Relaxed structures: Cmcm ScGe2(010) on Fm-3m Cu(100)

4 cells of ScGe2(010) on 9 of Cu(100), with [100] along [011]; the film is strained by +0.2% and −2.1% in the plane and +1.1% along its normal. The learned potential PET-MAD placed the film on the substrate, for up to three pairs of terminations. DFT then relaxed up to 6 Å on each side of the interface, with the rest of the substrate held and the rest of the film rigid, and the same atoms of each slab alone.

The interface (63 Cu, 32 Ge and 16 Sc atoms), relaxed in r2SCAN+rVV10:
111
Lattice="7.5718 0 0 0 7.5718 0 0 0 38.4" pbc="T T F"
Cu 0 2.523 6.575
Cu 2.524 2.523 6.575
Cu 5.048 2.523 6.575
Cu 0 5.047 6.575
Cu 2.524 5.047 6.575
Cu 5.048 5.047 6.575
Cu 0 7.57 6.575
Cu 2.524 7.57 6.575
Cu 5.048 7.57 6.575
Cu 1.261 1.261 8.293
Cu 3.785 1.261 8.293
Cu 6.309 1.261 8.293
Cu 1.261 3.784 8.293
Cu 3.785 3.784 8.293
Cu 6.309 3.784 8.293
Cu 1.261 6.308 8.293
Cu 3.785 6.308 8.293
Cu 6.309 6.308 8.293
Cu 0.001 0.001 10.071
Cu 2.525 0.001 10.071
Cu 5.048 0.001 10.071
Cu 0.001 2.525 10.071
Cu 2.525 2.525 10.071
Cu 5.048 2.525 10.071
Cu 0.001 5.049 10.071
Cu 2.525 5.049 10.071
Cu 5.048 5.049 10.071
Cu 1.262 1.262 11.825
Cu 3.786 1.262 11.825
Cu 6.31 1.262 11.825
Cu 1.262 3.786 11.825
Cu 3.786 3.786 11.825
Cu 6.31 3.786 11.825
Cu 1.262 6.31 11.825
Cu 3.786 6.31 11.825
Cu 6.31 6.31 11.825
Cu 2.53 0 13.612
Cu 5.048 0.001 13.591
Cu 7.565 0 13.612
Cu 2.543 2.506 13.598
Cu 5.048 2.519 13.61
Cu 7.554 2.506 13.597
Cu 2.542 5.065 13.598
Cu 5.048 5.053 13.61
Cu 7.554 5.065 13.597
Cu 1.262 3.784 15.284
Cu 3.816 1.235 15.416
Cu 6.28 1.236 15.415
Cu 1.263 1.264 15.353
Cu 3.785 3.786 15.355
Cu 6.312 3.786 15.355
Cu 1.262 6.306 15.353
Cu 3.816 6.339 15.413
Cu 6.28 6.338 15.412
Cu 0.011 2.53 17.102
Cu 2.514 2.53 17.1
Cu 0.01 5.039 17.099
Cu 2.515 5.038 17.097
Cu 5.049 2.556 17.169
Cu 5.048 5.028 17.166
Cu 0.026 7.57 17.151
Cu 2.498 7.57 17.155
Cu 5.05 0.006 17.498
Ge 3.236 3.791 19.133
Ge 6.874 3.79 19.139
Ge 1.268 5.749 19.141
Ge 1.268 1.839 19.152
Ge 3.197 0.006 19.451
Ge 6.911 0.006 19.451
Ge 5.054 1.862 19.473
Ge 5.054 5.721 19.47
Sc 3.148 1.919 21.513
Sc 6.962 1.919 21.512
Sc 3.148 5.663 21.512
Sc 6.961 5.663 21.511
Ge 1.269 0.005 22.293
Ge 5.055 0.005 22.295
Ge 1.269 3.791 22.29
Ge 5.055 3.791 22.29
Ge 1.269 1.898 23.963
Ge 5.055 1.898 23.963
Ge 1.269 5.684 23.963
Ge 5.055 5.684 23.963
Sc 3.162 0.005 24.69
Sc 6.948 0.005 24.69
Sc 3.162 3.791 24.69
Sc 6.948 3.791 24.69
Ge 3.157 1.895 26.924
Ge 6.943 1.895 26.924
Ge 1.273 3.784 26.884
Ge 5.059 3.784 26.884
Ge 3.157 5.681 26.924
Ge 6.943 5.681 26.924
Ge 1.273 7.57 26.884
Ge 5.059 7.57 26.884
Sc 1.267 1.893 29.089
Sc 5.053 1.893 29.089
Sc 1.267 5.679 29.089
Sc 5.053 5.679 29.089
Ge 3.159 0.003 29.829
Ge 6.945 0.003 29.829
Ge 3.159 3.789 29.829
Ge 6.945 3.789 29.829
Ge 3.16 1.896 31.646
Ge 6.946 1.896 31.646
Ge 3.16 5.682 31.646
Ge 6.946 5.682 31.646
Sc 1.266 0.005 31.921
Sc 5.051 0.005 31.921
Sc 1.266 3.79 31.921
Sc 5.051 3.79 31.921

The strained slab of Cmcm ScGe2(010) alone (32 Ge and 16 Sc atoms), relaxed in r2SCAN+rVV10:
48
Lattice="7.5718 0 0 0 7.5718 0 0 0 25.6" pbc="T T F"
Ge 3.167 0.009 6.375
Ge 6.952 0.008 6.378
Ge 1.274 1.9 6.371
Ge 5.06 1.9 6.376
Ge 3.166 3.795 6.38
Ge 6.953 3.794 6.378
Ge 1.274 5.687 6.377
Ge 5.06 5.687 6.371
Sc 3.167 1.9 8.72
Sc 6.953 1.9 8.72
Sc 3.167 5.687 8.72
Sc 6.952 5.686 8.721
Ge 1.273 0.007 9.425
Ge 5.059 0.007 9.425
Ge 1.273 3.793 9.425
Ge 5.059 3.793 9.425
Ge 1.273 1.9 11.131
Ge 5.059 1.9 11.131
Ge 1.273 5.686 11.131
Ge 5.059 5.686 11.131
Sc 3.167 0.007 11.858
Sc 6.953 0.007 11.858
Sc 3.167 3.793 11.858
Sc 6.953 3.793 11.858
Ge 1.277 0 14.052
Ge 5.063 0 14.052
Ge 3.161 1.897 14.093
Ge 6.947 1.897 14.093
Ge 1.277 3.786 14.052
Ge 5.063 3.786 14.052
Ge 3.161 5.683 14.093
Ge 6.947 5.683 14.093
Sc 1.271 1.895 16.257
Sc 5.057 1.895 16.257
Sc 1.271 5.681 16.257
Sc 5.057 5.681 16.257
Ge 3.163 0.005 16.997
Ge 6.949 0.005 16.997
Ge 3.163 3.791 16.997
Ge 6.949 3.791 16.997
Ge 3.164 1.897 18.814
Ge 6.95 1.897 18.814
Ge 3.164 5.683 18.814
Ge 6.95 5.683 18.814
Sc 1.27 0.006 19.089
Sc 5.056 0.006 19.089
Sc 1.27 3.792 19.089
Sc 5.056 3.792 19.089

The interface (63 Cu, 32 Ge and 16 Sc atoms), relaxed in r2SCAN+rVV10:
111
Lattice="7.5718 0 0 0 7.5718 0 0 0 38.4" pbc="T T F"
Cu 0 2.523 6.518
Cu 2.524 2.523 6.518
Cu 5.048 2.523 6.518
Cu 0 5.047 6.518
Cu 2.524 5.047 6.518
Cu 5.048 5.047 6.518
Cu 0 7.57 6.518
Cu 2.524 7.57 6.518
Cu 5.048 7.57 6.518
Cu 1.261 1.261 8.236
Cu 3.785 1.261 8.236
Cu 6.309 1.261 8.236
Cu 1.261 3.784 8.236
Cu 3.785 3.784 8.236
Cu 6.309 3.784 8.236
Cu 1.261 6.308 8.236
Cu 3.785 6.308 8.236
Cu 6.309 6.308 8.236
Cu 0.001 0.001 10.013
Cu 2.525 0.001 10.013
Cu 5.048 0.001 10.013
Cu 0.001 2.525 10.013
Cu 2.525 2.525 10.013
Cu 5.048 2.525 10.013
Cu 0.001 5.049 10.013
Cu 2.525 5.049 10.013
Cu 5.048 5.049 10.013
Cu 1.262 1.262 11.767
Cu 3.786 1.262 11.767
Cu 6.31 1.262 11.767
Cu 1.262 3.786 11.767
Cu 3.786 3.786 11.767
Cu 6.31 3.786 11.767
Cu 1.262 6.31 11.767
Cu 3.786 6.31 11.767
Cu 6.31 6.31 11.767
Cu 2.555 2.551 13.538
Cu 7.541 2.552 13.538
Cu 2.555 7.544 13.538
Cu 7.541 7.544 13.538
Cu 5.048 2.545 13.562
Cu 2.549 5.048 13.559
Cu 5.048 5.048 13.576
Cu 7.547 5.048 13.559
Cu 5.048 7.551 13.562
Cu 1.262 1.262 15.148
Cu 3.811 1.261 15.288
Cu 6.286 1.262 15.288
Cu 1.263 3.815 15.292
Cu 1.262 6.28 15.292
Cu 3.815 3.818 15.416
Cu 6.283 3.819 15.416
Cu 3.813 6.276 15.416
Cu 6.282 6.277 15.416
Cu 0.041 0.042 16.941
Cu 2.481 0.041 16.942
Cu 0.044 2.483 16.942
Cu 2.484 2.482 16.941
Cu 5.047 0.035 17.174
Cu 5.05 2.485 17.174
Cu 0.038 5.048 17.196
Cu 2.487 5.047 17.196
Cu 5.049 5.046 17.418
Ge 1.263 1.261 19.005
Sc 3.263 3.197 19.288
Sc 6.835 3.197 19.289
Sc 3.262 6.897 19.289
Sc 6.836 6.897 19.289
Ge 1.263 5.047 19.599
Ge 5.049 1.26 19.832
Ge 5.049 5.047 20.023
Ge 1.263 3.1 21.255
Ge 1.263 6.992 21.257
Ge 5.049 3.14 21.713
Ge 5.049 6.953 21.713
Sc 3.112 1.261 22.19
Sc 6.986 1.261 22.191
Sc 3.084 5.046 22.213
Sc 7.014 5.046 22.213
Ge 1.269 1.257 24.407
Ge 5.055 1.257 24.407
Ge 3.153 3.153 24.447
Ge 6.939 3.153 24.447
Ge 1.269 5.043 24.407
Ge 5.055 5.043 24.407
Ge 3.153 6.939 24.447
Ge 6.939 6.939 24.447
Sc 1.263 3.155 26.641
Sc 5.049 3.155 26.641
Sc 1.263 6.941 26.641
Sc 5.049 6.941 26.641
Ge 3.155 1.264 27.366
Ge 6.941 1.264 27.366
Ge 3.155 5.05 27.366
Ge 6.941 5.05 27.366
Ge 3.158 3.158 29.059
Ge 6.944 3.158 29.059
Ge 3.158 6.944 29.059
Ge 6.944 6.944 29.059
Sc 1.264 1.263 29.706
Sc 5.05 1.263 29.706
Sc 1.264 5.049 29.706
Sc 5.05 5.049 29.706
Ge 3.155 1.261 31.983
Ge 6.941 1.261 31.983
Ge 1.266 3.162 31.991
Ge 5.052 3.162 31.991
Ge 3.155 5.047 31.983
Ge 6.941 5.047 31.983
Ge 1.266 6.948 31.991
Ge 5.052 6.948 31.991

The strained slab of Cmcm ScGe2(010) alone (32 Ge and 16 Sc atoms), relaxed in r2SCAN+rVV10:
48
Lattice="7.5718 0 0 0 7.5718 0 0 0 25.6" pbc="T T F"
Sc 3.155 3.153 6.514
Sc 6.941 3.153 6.514
Sc 3.155 6.939 6.514
Sc 6.941 6.939 6.514
Ge 1.262 1.26 6.807
Ge 5.048 1.26 6.807
Ge 1.262 5.046 6.807
Ge 5.048 5.046 6.807
Ge 1.263 3.153 8.654
Ge 5.048 3.153 8.654
Ge 1.263 6.938 8.654
Ge 5.048 6.938 8.654
Sc 3.156 1.26 9.274
Sc 6.941 1.26 9.274
Sc 3.156 5.046 9.274
Sc 6.941 5.046 9.274
Ge 1.269 1.256 11.506
Ge 5.055 1.256 11.506
Ge 3.154 3.153 11.547
Ge 6.94 3.153 11.547
Ge 1.269 5.042 11.506
Ge 5.055 5.042 11.506
Ge 3.154 6.939 11.547
Ge 6.94 6.939 11.547
Sc 1.264 3.154 13.741
Sc 5.05 3.154 13.741
Sc 1.264 6.94 13.741
Sc 5.05 6.94 13.741
Ge 3.156 1.263 14.465
Ge 6.942 1.263 14.465
Ge 3.156 5.049 14.465
Ge 6.942 5.049 14.465
Ge 3.159 3.157 16.158
Ge 6.944 3.157 16.158
Ge 3.159 6.943 16.158
Ge 6.944 6.943 16.158
Sc 1.265 1.263 16.805
Sc 5.051 1.263 16.805
Sc 1.265 5.049 16.805
Sc 5.051 5.049 16.805
Ge 3.155 1.26 19.082
Ge 6.941 1.26 19.082
Ge 1.266 3.162 19.09
Ge 5.052 3.162 19.09
Ge 3.155 5.046 19.082
Ge 6.941 5.046 19.082
Ge 1.266 6.948 19.09
Ge 5.052 6.948 19.09
